Relaxed point defects in Cs3TaTe4 (Pnma)

Each is one defect in a periodic cell, named by the atoms that it adds and removes. Nearby atoms may have rearranged, and its site needn't be the most stable one. Unless it was free, the lattice is the bulk crystal's, which may come from another functional.

One Te vacancy (Cs24Ta8Te31), relaxed in r2SCAN+rVV10:
63
Lattice="10.8574 0 10.8235 -21.7148 0 0 -10.8574 -12.4753 -21.6471" pbc="T T T"
Te -18.144 -11.517 -16.732
Te -7.36 -11.682 -16.381
Ta -19.393 -9.356 -15.992
Cs -11.153 -11.856 -14.113
Cs -22.182 -12.005 -14.011
Te -24.885 -9.356 -13.67
Te -14.056 -9.356 -13.664
Te -19.517 -9.356 -13.399
Cs -16.78 -11.972 -13.018
Cs -5.789 -12.005 -12.934
Ta -13.931 -9.356 -11.074
Ta -3.08 -9.356 -11.076
Te -12.681 -11.522 -10.339
Te -1.85 -11.521 -10.331
Te -23.565 -7.192 -10.331
Te -12.681 -7.191 -10.339
Te -16.355 -9.356 -10.071
Te -5.519 -9.356 -10.086
Cs -20.248 -9.356 -9.769
Cs -9.368 -9.356 -9.755
Cs -4.926 -5.748 -8.551
Cs -15.837 -5.763 -8.49
Cs -21.214 -5.728 -7.662
Cs -10.398 -5.733 -7.604
Cs -3.986 -9.356 -6.484
Cs -14.906 -9.356 -6.432
Te -0.227 -9.356 -6.262
Te -10.959 -9.356 -6.168
Te -7.287 -7.196 -5.909
Ta 2.312 -9.356 -5.611
Te -18.217 -7.031 -5.557
Te -3.535 -5.324 -4.848
Te -14.422 -5.228 -4.84
Te -21.601 -3.149 -4.666
Te -10.744 -3.088 -4.666
Cs -17.764 -3.113 -4.284
Cs -6.906 -3.125 -4.284
Cs -0.296 -6.857 -3.289
Cs -11.325 -6.708 -3.187
Cs -5.923 -6.741 -2.194
Cs -16.647 -6.708 -2.11
Cs -1.493 -3.272 -1.096
Cs -12.351 -2.966 -1.096
Te -16.187 -3.104 -0.683
Te -5.33 -3.134 -0.683
Te 1.9 -5.374 -0.467
Te -9.044 -5.185 -0.524
Te -19.901 -1.053 -0.524
Te -8.957 -0.864 -0.467
Ta -18.62 -3.172 0.274
Ta -7.763 -3.066 0.274
Cs -15.837 -0.475 2.333
Cs -4.926 -0.49 2.272
Te -13.091 -3.123 2.596
Te -2.233 -3.115 2.596
Te -7.645 -3.096 2.866
Te 3.212 -3.142 2.866
Cs -10.398 -0.505 3.22
Cs 0.501 -0.509 3.162
Ta -13.178 -3.157 5.195
Ta -2.321 -3.081 5.195
Te -14.422 -1.01 5.984
Te -3.535 -0.914 5.976
